Relaxed structures from a DFT study of IrI2 adsorbed on Si-terminated IrSi(011) (axes b < a < c)

They can include metastable forms and reference structures, such as a clean host or a free molecule. Learned potentials proposed many of the starting structures, and made any amorphous part.

A slab (I2Ir49Si48), relaxed in rev-vdW-DF2 with the first 48 atoms held:
99
Lattice="13.176 0 0 -5.5698 11.9409 0 0 0 25" pbc="T T F"
Si 6.923 2.416 6
Si -0.296 2.818 6
Si 2.237 5.401 6
Si 8.194 5.803 6
Si -2.449 8.386 6
Si 3.507 8.788 6
Si 6.04 11.371 6
Si -1.179 11.774 6
Ir 0.398 0.6 6.788
Ir 4.62 2.107 6.788
Ir 8.888 3.585 6.788
Ir -0.066 5.092 6.788
Ir 4.201 6.571 6.788
Ir 8.423 8.078 6.788
Ir -0.485 9.556 6.788
Ir 3.737 11.063 6.788
Ir 6.696 0.194 7.05
Ir 10.963 1.672 7.05
Ir 2.009 3.179 7.05
Ir 6.277 4.657 7.05
Ir -2.677 6.164 7.05
Ir 1.59 7.643 7.05
Ir 5.812 9.15 7.05
Ir -3.096 10.628 7.05
Si 2.703 0.961 7.837
Si 8.66 1.364 7.837
Si 11.193 3.947 7.837
Si 3.973 4.349 7.837
Si 6.506 6.932 7.837
Si -0.713 7.334 7.837
Si 1.82 9.917 7.837
Si 7.777 10.319 7.837
Si 12.434 0.724 8.916
Si 5.215 1.126 8.916
Si 7.747 3.709 8.916
Si 0.528 4.111 8.916
Si 3.061 6.694 8.916
Si 9.018 7.096 8.916
Si -1.625 9.68 8.916
Si 4.331 10.082 8.916
Ir 10.131 0.415 9.704
Ir 1.222 1.894 9.704
Ir 5.444 3.401 9.704
Ir 9.712 4.879 9.704
Ir 0.758 6.386 9.704
Ir 5.025 7.864 9.704
Ir -3.929 9.371 9.704
Ir 0.339 10.849 9.704
Ir 3.313 0.001 9.921
Ir 7.529 1.508 9.912
Ir 11.79 2.963 9.912
Ir 2.843 4.494 9.921
Ir 7.113 5.967 9.92
Ir -1.84 7.469 9.917
Ir 2.429 8.954 9.919
Ir 6.667 10.487 9.943
Si 0.133 8.624 10.749
Si 3.503 2.288 10.758
Si 9.496 2.659 10.762
Si -1.151 5.227 10.795
Si 4.825 5.638 10.756
Si 7.321 8.247 10.75
Si 2.623 11.234 10.75
Si -4.538 11.63 10.788
Si 0.101 2.151 11.806
Si 5.226 11.468 11.848
Si 6.173 2.543 11.883
Si 8.609 5.156 11.879
Si 1.461 5.522 11.875
Si 3.931 8.131 11.883
Si -3.222 8.487 11.87
Si -0.761 11.12 11.864
Ir 6.87 0.325 12.599
Ir 10.987 1.878 12.643
Ir 2.146 3.314 12.589
Ir 6.305 4.861 12.623
Ir -2.493 6.286 12.592
Ir 1.622 7.861 12.606
Ir 5.972 9.249 12.591
Ir -3.091 10.843 12.619
Ir 4.233 1.364 12.796
Ir 8.401 2.916 12.849
Ir 3.696 5.894 12.811
Ir 8.019 7.335 12.815
Ir -0.994 8.897 12.813
Ir 3.332 10.329 12.816
Ir 7.389 11.809 12.818
Ir -0.46 4.4 12.97
Si 4.401 3.648 13.415
Si -0.265 6.703 13.436
Si 5.67 7.056 13.43
Si 8.241 9.606 13.428
Si 0.986 10.058 13.422
Si 9.101 0.663 13.458
Si 10.339 4.118 13.454
Si 2.113 0.956 13.723
Ir 0.22 2.064 14.253
I 12.232 0.141 15.705
I 0.213 4.094 15.955

A slab (I2Ir49Si48), relaxed in rev-vdW-DF2 with the first 48 atoms held:
99
Lattice="13.176 0 0 -5.5698 11.9409 0 0 0 25" pbc="T T F"
Si 6.923 2.416 6
Si -0.296 2.818 6
Si 2.237 5.401 6
Si 8.194 5.803 6
Si -2.449 8.386 6
Si 3.507 8.788 6
Si 6.04 11.371 6
Si -1.179 11.774 6
Ir 0.398 0.6 6.788
Ir 4.62 2.107 6.788
Ir 8.888 3.585 6.788
Ir -0.066 5.092 6.788
Ir 4.201 6.571 6.788
Ir 8.423 8.078 6.788
Ir -0.485 9.556 6.788
Ir 3.737 11.063 6.788
Ir 6.696 0.194 7.05
Ir 10.963 1.672 7.05
Ir 2.009 3.179 7.05
Ir 6.277 4.657 7.05
Ir -2.677 6.164 7.05
Ir 1.59 7.643 7.05
Ir 5.812 9.15 7.05
Ir -3.096 10.628 7.05
Si 2.703 0.961 7.837
Si 8.66 1.364 7.837
Si 11.193 3.947 7.837
Si 3.973 4.349 7.837
Si 6.506 6.932 7.837
Si -0.713 7.334 7.837
Si 1.82 9.917 7.837
Si 7.777 10.319 7.837
Si 12.434 0.724 8.916
Si 5.215 1.126 8.916
Si 7.747 3.709 8.916
Si 0.528 4.111 8.916
Si 3.061 6.694 8.916
Si 9.018 7.096 8.916
Si -1.625 9.68 8.916
Si 4.331 10.082 8.916
Ir 10.131 0.415 9.704
Ir 1.222 1.894 9.704
Ir 5.444 3.401 9.704
Ir 9.712 4.879 9.704
Ir 0.758 6.386 9.704
Ir 5.025 7.864 9.704
Ir -3.929 9.371 9.704
Ir 0.339 10.849 9.704
Ir 7.53 1.509 9.921
Ir -1.377 2.982 9.92
Ir 2.846 4.484 9.917
Ir 7.116 5.969 9.919
Ir -1.823 7.502 9.943
Ir 2.43 8.957 9.921
Ir 6.645 10.463 9.912
Ir -2.269 11.92 9.913
Si 4.819 5.64 10.749
Si 3.536 2.242 10.795
Si 9.512 2.653 10.757
Si -1.169 5.262 10.751
Si 7.309 8.249 10.751
Si 0.148 8.645 10.789
Si 2.619 11.244 10.759
Si -4.563 11.615 10.762
Si -3.264 8.484 11.847
Si -0.781 11.106 11.806
Si 0.12 2.171 11.879
Si 6.147 2.538 11.875
Si 8.618 5.147 11.883
Si 1.465 5.503 11.87
Si 3.927 8.136 11.864
Si 5.29 11.5 11.883
Ir 6.832 0.33 12.589
Ir 10.992 1.876 12.624
Ir 2.193 3.301 12.593
Ir 6.309 4.876 12.606
Ir -2.517 6.264 12.592
Ir 1.596 7.858 12.619
Ir 5.988 9.282 12.6
Ir -3.072 10.835 12.643
Ir 8.383 2.908 12.811
Ir -0.47 4.35 12.816
Ir 3.694 5.913 12.814
Ir 8.019 7.345 12.816
Ir -1.1 8.823 12.818
Ir 3.35 10.32 12.797
Ir 7.518 11.873 12.85
Ir 4.227 1.416 12.969
Si 9.088 0.663 13.416
Si 4.422 3.719 13.435
Si 10.357 4.071 13.43
Si -0.248 6.622 13.429
Si 5.674 7.074 13.423
Si 1.85 1.133 13.454
Si 8.22 9.62 13.458
Si 1.231 9.911 13.724
Ir -0.661 11.02 14.254
I -1.822 9.096 15.707
I 4.911 1.11 15.953

A slab (I2Ir49Si48), relaxed in rev-vdW-DF2 with the first 48 atoms held:
99
Lattice="13.176 0 0 -5.5698 11.9409 0 0 0 25" pbc="T T F"
Si 6.923 2.416 6
Si -0.296 2.818 6
Si 2.237 5.401 6
Si 8.194 5.803 6
Si -2.449 8.386 6
Si 3.507 8.788 6
Si 6.04 11.371 6
Si -1.179 11.774 6
Ir 0.398 0.6 6.788
Ir 4.62 2.107 6.788
Ir 8.888 3.585 6.788
Ir -0.066 5.092 6.788
Ir 4.201 6.571 6.788
Ir 8.423 8.078 6.788
Ir -0.485 9.556 6.788
Ir 3.737 11.063 6.788
Ir 6.696 0.194 7.05
Ir 10.963 1.672 7.05
Ir 2.009 3.179 7.05
Ir 6.277 4.657 7.05
Ir -2.677 6.164 7.05
Ir 1.59 7.643 7.05
Ir 5.812 9.15 7.05
Ir -3.096 10.628 7.05
Si 2.703 0.961 7.837
Si 8.66 1.364 7.837
Si 11.193 3.947 7.837
Si 3.973 4.349 7.837
Si 6.506 6.932 7.837
Si -0.713 7.334 7.837
Si 1.82 9.917 7.837
Si 7.777 10.319 7.837
Si 12.434 0.724 8.916
Si 5.215 1.126 8.916
Si 7.747 3.709 8.916
Si 0.528 4.111 8.916
Si 3.061 6.694 8.916
Si 9.018 7.096 8.916
Si -1.625 9.68 8.916
Si 4.331 10.082 8.916
Ir 10.131 0.415 9.704
Ir 1.222 1.894 9.704
Ir 5.444 3.401 9.704
Ir 9.712 4.879 9.704
Ir 0.758 6.386 9.704
Ir 5.025 7.864 9.704
Ir -3.929 9.371 9.704
Ir 0.339 10.849 9.704
Ir 7.524 1.497 9.92
Ir -1.375 2.981 9.919
Ir 2.831 4.473 9.903
Ir 7.103 5.957 9.909
Ir -1.858 7.471 9.912
Ir 2.442 8.956 9.881
Ir 6.641 10.46 9.914
Ir -2.256 11.932 9.91
Si 3.52 2.264 10.747
Si 9.508 2.648 10.745
Si 7.312 8.234 10.737
Si 0.126 8.646 10.657
Si 2.611 11.23 10.749
Si -4.555 11.61 10.736
Si -1.17 5.253 10.754
Si 4.775 5.636 10.794
Si 3.926 8.083 11.849
Si 0.112 2.14 11.882
Si 6.145 2.47 11.886
Si 8.591 5.116 11.877
Si 1.477 5.452 11.882
Si -3.257 8.453 11.867
Si -0.746 11.066 11.905
Si 5.261 11.46 11.879
Ir 1.598 7.797 12.361
Ir 6.847 0.249 12.639
Ir 10.981 1.849 12.605
Ir 2.176 3.26 12.589
Ir 6.285 4.832 12.578
Ir -2.525 6.228 12.577
Ir 5.964 9.237 12.582
Ir -3.075 10.806 12.56
Ir -1.021 8.792 12.693
Ir 4.204 1.328 12.813
Ir 8.374 2.87 12.799
Ir -0.468 4.334 12.813
Ir 8.006 7.313 12.808
Ir 3.316 10.269 12.774
Ir 7.496 11.836 12.804
Ir 3.703 5.884 13.007
Si 9.099 0.615 13.42
Si 1.869 1.047 13.431
Si 4.43 3.613 13.431
Si 10.35 4.04 13.424
Si 5.71 7.036 13.432
Si 8.223 9.602 13.412
Si -0.294 6.613 13.516
Si 0.984 9.941 13.525
Ir 0.712 8.095 14.967
I 2.678 6.524 15.577
I -0.618 8.989 16.977

A slab (I2Ir49Si48), relaxed in rev-vdW-DF2 with the first 48 atoms held:
99
Lattice="13.176 0 0 -5.5698 11.9409 0 0 0 25" pbc="T T F"
Si 6.923 2.416 6
Si -0.296 2.818 6
Si 2.237 5.401 6
Si 8.194 5.803 6
Si -2.449 8.386 6
Si 3.507 8.788 6
Si 6.04 11.371 6
Si -1.179 11.774 6
Ir 0.398 0.6 6.788
Ir 4.62 2.107 6.788
Ir 8.888 3.585 6.788
Ir -0.066 5.092 6.788
Ir 4.201 6.571 6.788
Ir 8.423 8.078 6.788
Ir -0.485 9.556 6.788
Ir 3.737 11.063 6.788
Ir 6.696 0.194 7.05
Ir 10.963 1.672 7.05
Ir 2.009 3.179 7.05
Ir 6.277 4.657 7.05
Ir -2.677 6.164 7.05
Ir 1.59 7.643 7.05
Ir 5.812 9.15 7.05
Ir -3.096 10.628 7.05
Si 2.703 0.961 7.837
Si 8.66 1.364 7.837
Si 11.193 3.947 7.837
Si 3.973 4.349 7.837
Si 6.506 6.932 7.837
Si -0.713 7.334 7.837
Si 1.82 9.917 7.837
Si 7.777 10.319 7.837
Si 12.434 0.724 8.916
Si 5.215 1.126 8.916
Si 7.747 3.709 8.916
Si 0.528 4.111 8.916
Si 3.061 6.694 8.916
Si 9.018 7.096 8.916
Si -1.625 9.68 8.916
Si 4.331 10.082 8.916
Ir 10.131 0.415 9.704
Ir 1.222 1.894 9.704
Ir 5.444 3.401 9.704
Ir 9.712 4.879 9.704
Ir 0.758 6.386 9.704
Ir 5.025 7.864 9.704
Ir -3.929 9.371 9.704
Ir 0.339 10.849 9.704
Ir 3.312 0.001 9.919
Ir 7.548 1.529 9.937
Ir -1.37 3.001 9.927
Ir 2.844 4.492 9.917
Ir 7.122 5.963 9.918
Ir 2.433 8.956 9.923
Ir 6.647 10.455 9.917
Ir -1.844 7.472 9.971
Si 2.642 11.233 10.749
Si 3.503 2.278 10.758
Si 9.531 2.677 10.775
Si -1.21 5.279 10.82
Si 4.817 5.649 10.756
Si 7.324 8.236 10.782
Si 0.158 8.621 10.754
Si -4.554 11.614 10.756
Si 6.112 2.516 11.847
Si 8.666 5.185 11.819
Si 0.134 2.187 11.869
Si 1.504 5.535 11.87
Si 3.952 8.149 11.886
Si -3.218 8.534 11.873
Si -0.755 11.126 11.889
Si 5.277 11.478 11.881
Ir 6.862 0.302 12.578
Ir 10.99 1.882 12.605
Ir 2.184 3.325 12.613
Ir 6.33 4.865 12.601
Ir 1.656 7.856 12.625
Ir 6 9.287 12.619
Ir -3.054 10.856 12.611
Ir 4.218 1.386 12.826
Ir 8.288 2.866 12.773
Ir 3.736 5.9 12.848
Ir -2.54 6.408 12.81
Ir -0.962 8.883 12.802
Ir 3.342 10.333 12.818
Ir 7.509 11.889 12.822
Ir -0.453 4.383 12.853
Ir 8.014 7.392 12.922
Si 9.115 0.675 13.42
Si 1.875 1.115 13.432
Si -0.189 6.644 13.439
Si 0.998 10.052 13.423
Si 4.434 3.66 13.454
Si 5.676 7.09 13.464
Si 8.24 9.682 13.45
Si 10.606 3.879 13.751
Ir 8.736 5.031 14.263
I -3.174 6.973 15.611
I 7.327 3.469 15.854

A slab (I2Ir49Si48), relaxed in rev-vdW-DF2 with the first 48 atoms held:
99
Lattice="13.176 0 0 -5.5698 11.9409 0 0 0 25" pbc="T T F"
Si 6.923 2.416 6
Si -0.296 2.818 6
Si 2.237 5.401 6
Si 8.194 5.803 6
Si -2.449 8.386 6
Si 3.507 8.788 6
Si 6.04 11.371 6
Si -1.179 11.774 6
Ir 0.398 0.6 6.788
Ir 4.62 2.107 6.788
Ir 8.888 3.585 6.788
Ir -0.066 5.092 6.788
Ir 4.201 6.571 6.788
Ir 8.423 8.078 6.788
Ir -0.485 9.556 6.788
Ir 3.737 11.063 6.788
Ir 6.696 0.194 7.05
Ir 10.963 1.672 7.05
Ir 2.009 3.179 7.05
Ir 6.277 4.657 7.05
Ir -2.677 6.164 7.05
Ir 1.59 7.643 7.05
Ir 5.812 9.15 7.05
Ir -3.096 10.628 7.05
Si 2.703 0.961 7.837
Si 8.66 1.364 7.837
Si 11.193 3.947 7.837
Si 3.973 4.349 7.837
Si 6.506 6.932 7.837
Si -0.713 7.334 7.837
Si 1.82 9.917 7.837
Si 7.777 10.319 7.837
Si 12.434 0.724 8.916
Si 5.215 1.126 8.916
Si 7.747 3.709 8.916
Si 0.528 4.111 8.916
Si 3.061 6.694 8.916
Si 9.018 7.096 8.916
Si -1.625 9.68 8.916
Si 4.331 10.082 8.916
Ir 10.131 0.415 9.704
Ir 1.222 1.894 9.704
Ir 5.444 3.401 9.704
Ir 9.712 4.879 9.704
Ir 0.758 6.386 9.704
Ir 5.025 7.864 9.704
Ir -3.929 9.371 9.704
Ir 0.339 10.849 9.704
Ir 7.522 1.503 9.918
Ir -1.365 3.009 9.934
Ir 2.822 4.467 9.91
Ir 7.114 5.965 9.91
Ir -1.846 7.476 9.915
Ir 2.432 8.962 9.933
Ir 6.643 10.46 9.92
Ir -2.257 11.935 9.913
Si 9.5 2.659 10.739
Si 4.812 5.634 10.734
Si 7.317 8.243 10.744
Si -4.544 11.602 10.743
Si 3.521 2.264 10.767
Si -1.187 5.277 10.771
Si 0.14 8.624 10.752
Si 2.624 11.242 10.755
Si 1.467 5.464 11.784
Si 0.135 2.107 11.854
Si 6.129 2.503 11.899
Si 8.602 5.124 11.881
Si 3.935 8.118 11.872
Si -3.226 8.459 11.878
Si -0.759 11.132 11.893
Si 5.269 11.454 11.882
Ir 6.854 0.29 12.621
Ir 10.988 1.86 12.571
Ir 6.28 4.84 12.565
Ir -2.489 6.233 12.62
Ir 1.627 7.785 12.566
Ir 5.973 9.238 12.603
Ir -3.061 10.809 12.586
Ir 2.129 3.276 12.674
Ir 4.202 1.384 12.844
Ir 8.375 2.89 12.802
Ir -0.447 4.259 12.802
Ir 3.7 5.876 12.829
Ir 8.015 7.312 12.795
Ir -0.991 8.854 12.801
Ir 3.329 10.307 12.803
Ir 7.505 11.838 12.804
Si 9.119 0.652 13.411
Si 10.364 4.035 13.441
Si 5.682 7.019 13.444
Si 8.236 9.594 13.419
Si 0.997 9.992 13.421
Si 1.874 1.046 13.472
Si 4.449 3.653 13.591
Si -0.418 6.715 13.675
Ir 1.447 5.402 14.314
I 3.39 4.451 15.986
I -0.05 6.535 16.314
